Relaxed structures from a DFT study of Be on Cu's site at the extrinsic stacking fault on (111) in Cu (Fm-3m)

They can include metastable forms and reference structures, such as a clean host or a free molecule. Learned potentials proposed many of the starting structures, and made any amorphous part.

A guest at one site (BeCu155), relaxed in r2SCAN:
156
Lattice="7.5852 -4.3793 0 0 8.7586 0 0 0 26.8477" pbc="T T T"
Cu 5.057 -2.92 2.062
Cu 1.264 -0.73 2.062
Cu 3.793 -0.73 2.062
Cu 6.321 -0.73 2.062
Cu 0 1.46 2.062
Cu 2.528 1.46 2.062
Cu 5.057 1.46 2.062
Cu 1.264 3.649 2.062
Cu 3.792 3.649 2.062
Cu 6.321 3.649 2.062
Cu 0 5.839 2.062
Cu 2.528 5.839 2.062
Cu 6.321 -3.65 4.127
Cu 2.528 -1.459 4.127
Cu 5.057 -1.46 4.127
Cu 1.264 0.73 4.128
Cu 3.793 0.73 4.128
Cu 6.321 0.73 4.127
Cu 0 2.919 4.127
Cu 2.528 2.92 4.128
Cu 5.057 2.919 4.127
Cu 1.264 5.109 4.127
Cu 3.792 5.109 4.127
Cu 0 7.299 4.127
Cu 3.793 -2.189 6.193
Cu 6.322 -2.19 6.193
Cu 0 0 6.193
Cu 2.528 0 6.194
Cu 5.057 0 6.193
Cu 1.264 2.19 6.194
Cu 3.792 2.19 6.194
Cu 6.32 2.189 6.193
Cu 0.001 4.379 6.193
Cu 2.528 4.379 6.193
Cu 5.056 4.379 6.193
Cu 1.264 6.57 6.193
Cu 5.057 -2.92 8.257
Cu 1.264 -0.727 8.26
Cu 3.793 -0.727 8.26
Cu 6.321 -0.73 8.255
Cu 0.003 1.458 8.26
Cu 2.528 1.46 8.26
Cu 5.054 1.458 8.26
Cu 1.267 3.648 8.26
Cu 3.79 3.648 8.26
Cu 6.321 3.649 8.255
Cu 0 5.839 8.257
Cu 2.528 5.839 8.255
Cu 6.325 -3.648 10.326
Cu 5.054 -1.457 10.326
Cu 7.583 -1.458 10.321
Cu 6.317 0.731 10.326
Cu 5.059 2.921 10.321
Cu 1.265 5.105 10.326
Cu 3.792 5.105 10.326
Cu 0.003 7.302 10.326
Cu 2.528 7.296 10.321
Cu 1.28 0.739 10.351
Cu 3.777 0.739 10.351
Cu 2.528 2.901 10.351
Cu 5.057 -2.92 12.387
Cu 1.28 -0.703 12.387
Cu 3.777 -0.703 12.387
Cu 6.321 -0.73 12.387
Cu 0.031 1.46 12.387
Be 2.528 1.46 12.387
Cu 5.026 1.46 12.387
Cu 1.28 3.623 12.387
Cu 3.777 3.623 12.387
Cu 6.321 3.649 12.387
Cu 0 5.839 12.387
Cu 2.528 5.839 12.387
Cu 3.792 -2.185 14.447
Cu 6.325 -2.191 14.447
Cu 2.528 0.018 14.422
Cu 1.28 2.18 14.422
Cu 3.777 2.18 14.422
Cu 6.317 2.188 14.447
Cu 0.003 4.376 14.447
Cu 5.054 4.376 14.447
Cu 1.265 6.573 14.447
Cu 5.059 -0.001 14.452
Cu 2.528 4.382 14.452
Cu 7.583 4.378 14.452
Cu 5.057 -2.92 16.516
Cu 1.267 -0.728 16.513
Cu 3.79 -0.728 16.513
Cu 6.321 -0.73 16.518
Cu 0.003 1.462 16.513
Cu 2.528 1.46 16.513
Cu 5.054 1.462 16.513
Cu 1.264 3.646 16.513
Cu 3.793 3.646 16.513
Cu 6.321 3.65 16.518
Cu 0 5.839 16.516
Cu 2.528 5.839 16.518
Cu 6.322 -3.649 18.58
Cu 2.528 -1.46 18.58
Cu 5.056 -1.459 18.58
Cu 1.264 0.73 18.579
Cu 3.792 0.73 18.579
Cu 6.32 0.731 18.58
Cu 0 2.92 18.58
Cu 2.528 2.919 18.579
Cu 5.057 2.92 18.58
Cu 1.264 5.108 18.58
Cu 3.793 5.108 18.58
Cu 0.001 7.299 18.58
Cu 3.792 -2.19 20.646
Cu 6.321 -2.189 20.646
Cu 0 0 20.646
Cu 2.528 0 20.645
Cu 5.057 0 20.646
Cu 1.264 2.19 20.645
Cu 3.793 2.19 20.645
Cu 6.321 2.19 20.646
Cu 0 4.379 20.646
Cu 2.528 4.379 20.646
Cu 5.057 4.379 20.646
Cu 1.264 6.569 20.646
Cu 5.057 -2.92 22.711
Cu 1.264 -0.73 22.711
Cu 3.792 -0.73 22.711
Cu 6.321 -0.73 22.711
Cu 0 1.46 22.711
Cu 2.528 1.46 22.711
Cu 5.057 1.46 22.711
Cu 1.264 3.649 22.711
Cu 3.793 3.649 22.711
Cu 6.321 3.65 22.711
Cu 0 5.839 22.711
Cu 2.528 5.839 22.711
Cu 6.321 -3.649 24.777
Cu 2.528 -1.46 24.778
Cu 5.057 -1.46 24.777
Cu 1.264 0.73 24.777
Cu 3.793 0.73 24.777
Cu 6.321 0.73 24.777
Cu 0 2.919 24.778
Cu 2.528 2.92 24.777
Cu 5.057 2.919 24.778
Cu 1.264 5.109 24.777
Cu 3.793 5.109 24.777
Cu 0 7.299 24.777
Cu 3.793 -2.19 26.843
Cu 6.321 -2.19 26.843
Cu 0 0 26.843
Cu 2.528 0 26.843
Cu 5.057 0 26.843
Cu 1.264 2.19 26.843
Cu 3.793 2.19 26.843
Cu 6.321 2.19 26.843
Cu 0 4.379 26.843
Cu 2.528 4.379 26.843
Cu 5.057 4.379 26.843
Cu 1.264 6.569 26.843

A guest at one site (BeCu155), relaxed in r2SCAN:
156
Lattice="7.5852 -4.3793 0 0 8.7586 0 0 0 26.8477" pbc="T T T"
Cu 0 0 -0.002
Cu 2.528 0 -0.002
Cu 1.264 2.19 -0.002
Cu 5.058 -2.92 2.063
Cu 1.264 -0.73 2.065
Cu 3.793 -0.73 2.064
Cu 6.322 -0.73 2.063
Cu 0 1.46 2.065
Cu 2.528 1.46 2.065
Cu 5.056 1.459 2.063
Cu 1.264 3.65 2.064
Cu 3.792 3.649 2.063
Cu 6.321 3.649 2.064
Cu 0 5.84 2.063
Cu 2.528 5.84 2.063
Cu 6.322 -3.65 4.131
Cu 2.529 -1.459 4.131
Cu 5.059 -1.461 4.128
Cu 1.264 0.73 4.133
Cu 3.792 0.729 4.131
Cu 6.321 0.73 4.126
Cu 0.001 2.919 4.131
Cu 2.527 2.919 4.131
Cu 5.055 2.918 4.128
Cu 1.264 5.112 4.128
Cu 3.793 5.109 4.126
Cu 0 7.3 4.131
Cu 3.795 -2.191 6.191
Cu 6.326 -2.193 6.2
Cu 0.001 0.001 6.202
Cu 2.527 0.001 6.202
Cu 5.059 -0.001 6.191
Cu 1.264 2.188 6.202
Cu 3.788 2.187 6.2
Cu 6.319 2.189 6.191
Cu 0 4.382 6.191
Cu 2.528 4.382 6.191
Cu 5.055 4.378 6.191
Cu 1.264 6.575 6.2
Cu 1.264 -0.711 8.287
Cu 3.8 -0.734 8.251
Cu 6.327 -0.732 8.256
Cu 0.017 1.45 8.287
Cu 2.512 1.45 8.287
Cu 5.052 1.456 8.256
Cu 7.584 1.466 8.256
Cu 3.787 3.647 8.256
Cu 6.314 3.645 8.251
Cu 1.264 3.658 8.251
Cu 2.529 5.845 8.256
Cu 5.062 5.835 8.256
Cu 6.352 -3.657 10.319
Cu 5.064 -1.464 10.319
Cu 2.519 -1.429 10.319
Be 1.264 0.73 10.319
Cu 3.761 0.723 10.319
Cu 6.321 0.73 10.319
Cu 0.022 2.896 10.319
Cu 2.506 2.896 10.319
Cu 5.049 2.915 10.319
Cu 1.264 5.118 10.319
Cu 3.793 5.109 10.319
Cu 0.01 7.33 10.319
Cu 1.264 -0.71 12.35
Cu 0.017 1.45 12.35
Cu 2.511 1.45 12.35
Cu 3.8 -0.734 12.386
Cu 6.327 -0.732 12.381
Cu 5.052 1.456 12.381
Cu 7.584 1.466 12.381
Cu 3.787 3.647 12.381
Cu 6.314 3.645 12.386
Cu 1.264 3.657 12.386
Cu 2.529 5.845 12.381
Cu 5.062 5.835 12.381
Cu 6.325 -2.192 14.441
Cu 0.002 0.001 14.439
Cu 2.527 0.001 14.439
Cu 1.264 2.188 14.439
Cu 3.788 2.187 14.441
Cu 1.264 6.574 14.441
Cu 3.794 -2.19 14.45
Cu 5.058 -0.001 14.45
Cu 6.32 2.189 14.45
Cu 0 4.381 14.45
Cu 2.528 4.381 14.45
Cu 5.055 4.378 14.45
Cu 5.057 -2.919 16.518
Cu 1.264 -0.73 16.514
Cu 3.791 -0.729 16.517
Cu 6.321 -0.731 16.518
Cu 0 1.46 16.514
Cu 2.528 1.46 16.514
Cu 5.056 1.46 16.518
Cu 1.264 3.648 16.517
Cu 3.793 3.649 16.518
Cu 6.322 3.65 16.517
Cu 0.001 5.839 16.518
Cu 2.528 5.839 16.518
Cu 6.321 -3.649 18.581
Cu 2.528 -1.46 18.581
Cu 5.056 -1.459 18.582
Cu 1.264 0.73 18.579
Cu 3.792 0.73 18.581
Cu 6.321 0.73 18.582
Cu 0 2.919 18.581
Cu 2.529 2.919 18.581
Cu 5.058 2.92 18.582
Cu 1.264 5.108 18.582
Cu 3.793 5.109 18.582
Cu 0.001 7.299 18.581
Cu 3.793 -2.19 20.648
Cu 6.321 -2.19 20.647
Cu 0 0 20.647
Cu 2.528 0 20.647
Cu 5.057 0 20.648
Cu 1.264 2.189 20.647
Cu 3.793 2.19 20.647
Cu 6.321 2.19 20.648
Cu 0 4.379 20.648
Cu 2.528 4.379 20.648
Cu 5.057 4.379 20.648
Cu 1.264 6.569 20.647
Cu 5.057 -2.919 22.713
Cu 1.264 -0.73 22.713
Cu 3.792 -0.73 22.713
Cu 6.321 -0.73 22.713
Cu 0 1.46 22.713
Cu 2.528 1.46 22.713
Cu 5.057 1.46 22.713
Cu 1.264 3.649 22.713
Cu 3.793 3.649 22.713
Cu 6.321 3.65 22.713
Cu 0 5.839 22.713
Cu 2.528 5.839 22.713
Cu 6.321 -3.65 24.779
Cu 2.528 -1.46 24.779
Cu 5.057 -1.46 24.779
Cu 1.264 0.73 24.779
Cu 3.792 0.73 24.779
Cu 6.321 0.73 24.779
Cu 0 2.919 24.779
Cu 2.528 2.919 24.779
Cu 5.057 2.919 24.779
Cu 1.264 5.109 24.779
Cu 3.793 5.109 24.779
Cu 0 7.299 24.779
Cu 3.793 -2.19 26.845
Cu 6.321 -2.19 26.845
Cu 5.057 0 26.845
Cu 3.792 2.189 26.845
Cu 6.321 2.19 26.845
Cu 0 4.38 26.845
Cu 2.528 4.38 26.845
Cu 5.057 4.379 26.845
Cu 1.264 6.569 26.845

A guest at one site (BeCu155), relaxed in r2SCAN:
156
Lattice="7.5852 -4.3793 0 0 8.7586 0 0 0 26.8477" pbc="T T T"
Cu 3.792 -2.189 -0.002
Cu 6.321 -2.19 -0.002
Cu 0 0 -0.001
Cu 2.528 0 0
Cu 5.057 0 -0.001
Cu 1.264 2.19 0
Cu 3.793 2.19 0
Cu 6.32 2.189 -0.002
Cu 0 4.379 -0.002
Cu 2.528 4.38 -0.001
Cu 5.056 4.379 -0.002
Cu 1.264 6.569 -0.002
Cu 5.057 -2.92 2.062
Cu 1.264 -0.729 2.066
Cu 3.793 -0.729 2.066
Cu 6.323 -0.731 2.064
Cu 0.001 1.459 2.066
Cu 2.528 1.46 2.067
Cu 5.056 1.459 2.066
Cu 1.265 3.649 2.066
Cu 3.792 3.649 2.066
Cu 6.319 3.648 2.064
Cu 0 5.839 2.062
Cu 2.528 5.841 2.064
Cu 2.528 -1.454 4.134
Cu 5.059 -1.461 4.127
Cu 1.266 0.731 4.135
Cu 3.791 0.731 4.135
Cu 6.323 0.729 4.127
Cu 0.005 2.917 4.134
Cu 2.528 2.918 4.135
Cu 5.052 2.917 4.134
Cu 7.583 2.919 4.127
Cu 1.264 5.111 4.127
Cu 3.792 5.111 4.127
Cu 6.319 5.108 4.127
Cu 3.793 -2.184 6.194
Cu 6.326 -2.192 6.194
Cu 2.528 0.02 6.22
Cu 5.061 -0.002 6.188
Cu 1.281 2.18 6.22
Cu 3.775 2.18 6.22
Cu 6.316 2.187 6.194
Cu 0.005 4.376 6.194
Cu 2.528 4.384 6.188
Cu 5.052 4.376 6.194
Cu 7.581 4.377 6.188
Cu 1.264 6.574 6.194
Cu 5.057 -2.92 8.25
Cu 6.322 -0.73 8.25
Cu 6.32 3.649 8.25
Cu 0 5.839 8.25
Cu 2.528 5.84 8.25
Cu 1.279 -0.703 8.25
Cu 3.777 -0.703 8.25
Cu 0.031 1.459 8.25
Be 2.528 1.46 8.254
Cu 5.026 1.459 8.25
Cu 1.28 3.623 8.25
Cu 3.777 3.623 8.25
Cu 6.325 -3.648 10.312
Cu 5.054 -1.457 10.312
Cu 7.583 -1.458 10.318
Cu 1.28 0.739 10.289
Cu 3.777 0.739 10.289
Cu 6.317 0.731 10.312
Cu 2.528 2.901 10.289
Cu 5.059 2.921 10.318
Cu 1.265 5.105 10.312
Cu 3.792 5.105 10.312
Cu 0.003 7.302 10.312
Cu 2.528 7.296 10.318
Cu 5.057 -2.92 12.38
Cu 1.264 -0.727 12.377
Cu 3.793 -0.727 12.377
Cu 6.321 -0.73 12.382
Cu 0.003 1.458 12.377
Cu 2.528 1.46 12.377
Cu 5.054 1.458 12.377
Cu 1.267 3.648 12.377
Cu 3.79 3.648 12.377
Cu 6.321 3.649 12.382
Cu 0 5.839 12.38
Cu 2.528 5.839 12.382
Cu 3.793 -2.189 14.448
Cu 6.321 -2.19 14.448
Cu 0 0 14.448
Cu 2.528 0 14.447
Cu 5.056 0 14.448
Cu 1.264 2.19 14.447
Cu 3.792 2.19 14.447
Cu 6.321 2.189 14.448
Cu 0.001 4.379 14.448
Cu 2.528 4.379 14.448
Cu 5.056 4.379 14.448
Cu 1.264 6.57 14.448
Cu 5.057 -2.92 16.519
Cu 1.264 -0.73 16.519
Cu 3.792 -0.73 16.519
Cu 6.321 -0.73 16.519
Cu 0 1.46 16.519
Cu 2.528 1.46 16.518
Cu 5.057 1.46 16.519
Cu 1.264 3.649 16.519
Cu 3.793 3.649 16.519
Cu 6.321 3.65 16.519
Cu 0 5.839 16.519
Cu 2.528 5.839 16.519
Cu 6.321 -3.649 18.584
Cu 2.528 -1.46 18.583
Cu 5.057 -1.46 18.584
Cu 1.264 0.73 18.583
Cu 3.793 0.73 18.583
Cu 6.321 0.73 18.584
Cu 0 2.92 18.583
Cu 2.528 2.919 18.583
Cu 5.057 2.92 18.583
Cu 1.264 5.109 18.584
Cu 3.793 5.109 18.584
Cu 0 7.299 18.584
Cu 3.793 -2.19 20.649
Cu 6.321 -2.19 20.649
Cu 0 0 20.649
Cu 2.528 0 20.649
Cu 5.057 0 20.649
Cu 1.264 2.19 20.649
Cu 3.793 2.19 20.649
Cu 6.321 2.19 20.649
Cu 0 4.379 20.649
Cu 2.528 4.379 20.649
Cu 5.057 4.379 20.649
Cu 1.264 6.569 20.649
Cu 5.057 -2.92 22.714
Cu 1.264 -0.73 22.715
Cu 3.793 -0.73 22.715
Cu 6.321 -0.73 22.714
Cu 0 1.46 22.715
Cu 2.528 1.46 22.715
Cu 5.057 1.46 22.715
Cu 1.264 3.649 22.715
Cu 3.792 3.649 22.715
Cu 6.321 3.649 22.714
Cu 0 5.839 22.714
Cu 2.528 5.839 22.714
Cu 6.321 -3.65 24.78
Cu 2.528 -1.459 24.78
Cu 5.057 -1.46 24.78
Cu 1.264 0.73 24.782
Cu 3.792 0.73 24.782
Cu 6.321 0.73 24.78
Cu 0 2.919 24.78
Cu 2.528 2.919 24.782
Cu 5.057 2.919 24.78
Cu 1.264 5.109 24.78
Cu 3.792 5.109 24.78
Cu 0 7.299 24.78

A guest at one site (BeCu155), relaxed in r2SCAN:
156
Lattice="7.5852 -4.3793 0 0 8.7586 0 0 0 26.8477" pbc="T T T"
Cu 3.792 -2.184 0.001
Cu 6.326 -2.192 0.001
Cu 2.528 0.02 0.026
Cu 1.281 2.18 0.026
Cu 3.776 2.18 0.026
Cu 6.316 2.187 0.001
Cu 0.005 4.376 0.001
Cu 5.052 4.376 0.001
Cu 1.264 6.574 0.001
Cu 5.057 -2.92 2.059
Cu 1.28 -0.703 2.059
Cu 3.777 -0.703 2.059
Cu 6.321 -0.73 2.059
Cu 0.031 1.46 2.059
Be 2.528 1.46 2.06
Cu 5.026 1.46 2.059
Cu 1.28 3.622 2.059
Cu 3.777 3.622 2.059
Cu 6.321 3.649 2.059
Cu 0 5.839 2.059
Cu 2.528 5.839 2.059
Cu 6.326 -3.647 4.116
Cu 5.052 -1.457 4.116
Cu 7.581 -1.457 4.122
Cu 1.281 0.74 4.091
Cu 3.776 0.74 4.091
Cu 6.316 0.733 4.116
Cu 2.528 2.9 4.091
Cu 5.061 2.922 4.122
Cu 1.264 5.104 4.116
Cu 3.792 5.104 4.116
Cu 0.005 7.302 4.116
Cu 2.528 7.294 4.122
Cu 6.319 -2.189 6.183
Cu 0.004 0.003 6.176
Cu 2.528 0.002 6.176
Cu 5.052 0.003 6.176
Cu 7.583 0.001 6.183
Cu 1.266 2.189 6.176
Cu 3.791 2.189 6.176
Cu 6.323 2.191 6.183
Cu 2.528 4.374 6.176
Cu 5.059 4.38 6.183
Cu 1.264 6.567 6.183
Cu 3.792 6.567 6.183
Cu 5.057 -2.92 8.247
Cu 1.265 -0.73 8.243
Cu 3.792 -0.73 8.243
Cu 6.319 -0.729 8.245
Cu 0 1.46 8.243
Cu 2.528 1.46 8.243
Cu 5.056 1.46 8.243
Cu 1.264 3.649 8.243
Cu 3.793 3.649 8.243
Cu 6.322 3.65 8.245
Cu 0 5.839 8.247
Cu 2.528 5.837 8.245
Cu 6.321 -3.649 10.316
Cu 2.528 -1.46 10.315
Cu 5.057 -1.459 10.316
Cu 1.264 0.73 10.314
Cu 3.793 0.73 10.314
Cu 6.321 0.73 10.316
Cu 0 2.92 10.315
Cu 2.528 2.919 10.314
Cu 5.057 2.92 10.315
Cu 1.264 5.109 10.316
Cu 3.792 5.109 10.316
Cu 0 7.299 10.316
Cu 5.057 -2.92 12.384
Cu 1.264 -0.73 12.384
Cu 3.793 -0.73 12.384
Cu 6.321 -0.73 12.384
Cu 0 1.46 12.384
Cu 2.528 1.46 12.384
Cu 5.057 1.46 12.384
Cu 1.264 3.649 12.384
Cu 3.792 3.649 12.384
Cu 6.321 3.649 12.384
Cu 0 5.839 12.384
Cu 2.528 5.839 12.384
Cu 3.793 -2.19 14.453
Cu 6.321 -2.19 14.453
Cu 0 0 14.453
Cu 2.528 0 14.453
Cu 5.057 0 14.453
Cu 1.264 2.19 14.453
Cu 3.793 2.19 14.453
Cu 6.321 2.19 14.453
Cu 0 4.379 14.453
Cu 2.528 4.379 14.453
Cu 5.057 4.379 14.453
Cu 1.264 6.569 14.453
Cu 5.057 -2.92 16.524
Cu 1.264 -0.73 16.524
Cu 3.793 -0.73 16.524
Cu 6.321 -0.73 16.524
Cu 0 1.46 16.524
Cu 2.528 1.46 16.524
Cu 5.057 1.46 16.524
Cu 1.264 3.649 16.524
Cu 3.792 3.649 16.524
Cu 6.321 3.649 16.524
Cu 0 5.839 16.524
Cu 2.528 5.839 16.524
Cu 6.321 -3.65 18.588
Cu 2.528 -1.46 18.588
Cu 5.057 -1.46 18.588
Cu 1.264 0.73 18.589
Cu 3.792 0.73 18.589
Cu 6.321 0.73 18.588
Cu 0 2.919 18.588
Cu 2.528 2.919 18.589
Cu 5.057 2.919 18.588
Cu 1.264 5.109 18.588
Cu 3.792 5.109 18.588
Cu 0 7.299 18.588
Cu 3.792 -2.189 20.654
Cu 6.322 -2.19 20.654
Cu 0 0 20.654
Cu 2.528 0 20.655
Cu 5.057 0 20.654
Cu 1.264 2.19 20.655
Cu 3.792 2.19 20.655
Cu 6.32 2.189 20.654
Cu 0 4.379 20.654
Cu 2.528 4.38 20.654
Cu 5.056 4.379 20.654
Cu 1.264 6.569 20.654
Cu 5.057 -2.92 22.717
Cu 1.264 -0.729 22.721
Cu 3.793 -0.729 22.721
Cu 6.323 -0.731 22.719
Cu 0 1.459 22.721
Cu 2.528 1.46 22.721
Cu 5.056 1.459 22.721
Cu 1.265 3.649 22.721
Cu 3.792 3.649 22.721
Cu 6.319 3.648 22.719
Cu 0 5.839 22.717
Cu 2.528 5.841 22.719
Cu 2.528 -1.455 24.789
Cu 5.059 -1.461 24.783
Cu 1.266 0.731 24.79
Cu 3.791 0.731 24.79
Cu 6.323 0.729 24.783
Cu 0.004 2.917 24.789
Cu 2.528 2.918 24.79
Cu 5.052 2.917 24.789
Cu 7.583 2.919 24.783
Cu 1.264 5.111 24.783
Cu 3.792 5.111 24.783
Cu 6.319 5.108 24.783
Cu 5.061 -0.002 26.843
Cu 2.528 4.384 26.843
Cu 7.581 4.377 26.843

A guest at one site (BeCu155), relaxed in r2SCAN:
156
Lattice="7.5852 -4.3793 0 0 8.7586 0 0 0 26.8477" pbc="T T T"
Cu 1.247 -0.72 2.028
Cu 0 1.44 2.028
Cu 6.338 3.659 2.028
Cu 5.053 -2.917 2.058
Cu 3.788 -0.727 2.053
Cu 6.321 -0.735 2.053
Cu 2.532 1.462 2.058
Cu 5.062 1.463 2.053
Cu 1.264 3.644 2.053
Cu 3.797 3.652 2.053
Cu 0 5.834 2.058
Cu 2.524 5.842 2.053
Cu 6.322 -3.65 4.112
Cu 2.524 -1.457 4.112
Cu 5.055 -1.459 4.119
Cu 1.263 0.729 4.112
Cu 3.794 0.731 4.119
Cu 6.321 0.728 4.119
Cu 0 2.914 4.112
Cu 2.53 2.92 4.119
Cu 5.061 2.922 4.112
Cu 1.264 5.107 4.119
Cu 3.791 5.11 4.119
Cu 0 7.3 4.112
Cu 3.791 -2.189 6.182
Cu 6.321 -2.19 6.18
Cu 0 0 6.18
Cu 2.528 0.001 6.18
Cu 5.057 0 6.184
Cu 1.264 2.189 6.18
Cu 3.794 2.191 6.182
Cu 6.322 2.19 6.18
Cu 0 4.377 6.182
Cu 2.528 4.379 6.184
Cu 5.057 4.38 6.18
Cu 1.263 6.569 6.18
Cu 5.057 -2.919 8.246
Cu 1.264 -0.73 8.245
Cu 3.792 -0.73 8.247
Cu 6.321 -0.73 8.247
Cu 0 1.46 8.245
Cu 2.529 1.46 8.246
Cu 5.057 1.46 8.247
Cu 1.264 3.649 8.247
Cu 3.793 3.65 8.247
Cu 6.321 3.649 8.245
Cu 0 5.839 8.246
Cu 2.528 5.839 8.247
Cu 6.321 -3.649 10.316
Cu 2.528 -1.46 10.317
Cu 5.057 -1.46 10.317
Cu 1.264 0.73 10.316
Cu 3.793 0.73 10.317
Cu 6.321 0.73 10.317
Cu 0 2.919 10.317
Cu 2.529 2.92 10.317
Cu 5.057 2.92 10.317
Cu 1.264 5.109 10.317
Cu 3.792 5.109 10.317
Cu 0 7.299 10.316
Cu 5.057 -2.92 12.386
Cu 1.264 -0.73 12.386
Cu 3.793 -0.73 12.386
Cu 6.321 -0.73 12.386
Cu 0 1.46 12.386
Cu 2.528 1.46 12.386
Cu 5.057 1.46 12.386
Cu 1.264 3.649 12.386
Cu 3.793 3.649 12.386
Cu 6.321 3.649 12.386
Cu 0 5.839 12.386
Cu 2.528 5.839 12.386
Cu 3.793 -2.19 14.455
Cu 6.321 -2.19 14.455
Cu 0 0 14.454
Cu 2.528 0 14.455
Cu 5.057 0 14.455
Cu 1.264 2.19 14.455
Cu 3.792 2.19 14.455
Cu 6.321 2.19 14.455
Cu 0 4.379 14.455
Cu 2.528 4.379 14.455
Cu 5.057 4.379 14.455
Cu 1.264 6.569 14.455
Cu 5.057 -2.92 16.525
Cu 1.264 -0.73 16.526
Cu 3.793 -0.73 16.525
Cu 6.321 -0.73 16.525
Cu 0 1.46 16.526
Cu 2.528 1.46 16.525
Cu 5.057 1.46 16.525
Cu 1.264 3.65 16.525
Cu 3.792 3.649 16.525
Cu 6.321 3.649 16.526
Cu 0 5.839 16.525
Cu 2.529 5.839 16.525
Cu 6.321 -3.649 18.591
Cu 2.529 -1.46 18.59
Cu 5.057 -1.46 18.589
Cu 1.264 0.73 18.591
Cu 3.792 0.73 18.589
Cu 6.321 0.73 18.589
Cu 0 2.92 18.59
Cu 2.528 2.919 18.589
Cu 5.057 2.919 18.59
Cu 1.264 5.11 18.589
Cu 3.793 5.109 18.589
Cu 0 7.299 18.591
Cu 3.794 -2.191 20.655
Cu 6.322 -2.19 20.657
Cu 0 0 20.657
Cu 2.528 -0.001 20.657
Cu 5.057 0 20.653
Cu 1.263 2.19 20.657
Cu 3.791 2.189 20.655
Cu 6.321 2.19 20.657
Cu 0 4.381 20.655
Cu 2.528 4.379 20.653
Cu 5.057 4.379 20.657
Cu 1.264 6.57 20.657
Cu 5.061 -2.922 22.725
Cu 1.263 -0.729 22.725
Cu 3.794 -0.731 22.718
Cu 6.321 -0.728 22.718
Cu 0 1.458 22.725
Cu 2.524 1.457 22.725
Cu 5.055 1.459 22.718
Cu 3.791 3.648 22.718
Cu 1.264 3.651 22.718
Cu 6.322 3.65 22.725
Cu 0 5.844 22.725
Cu 2.53 5.838 22.718
Cu 6.338 -3.659 24.81
Cu 2.532 -1.462 24.779
Cu 5.061 -1.463 24.785
Cu 1.247 0.72 24.81
Cu 3.788 0.727 24.785
Cu 6.321 0.735 24.785
Cu 0 2.924 24.779
Cu 2.524 2.917 24.785
Cu 5.053 2.917 24.779
Cu 1.264 5.115 24.785
Cu 3.797 5.107 24.785
Cu 0 7.318 24.81
Cu 3.793 -2.19 26.842
Cu 6.337 -2.217 26.842
Be 0 0 26.842
Cu 2.497 0 26.842
Cu 5.057 0 26.842
Cu 1.249 2.163 26.842
Cu 3.793 2.19 26.842
Cu 6.337 2.217 26.842
Cu 0 4.379 26.842
Cu 2.528 4.379 26.842
Cu 5.088 4.379 26.842
Cu 1.249 6.596 26.842
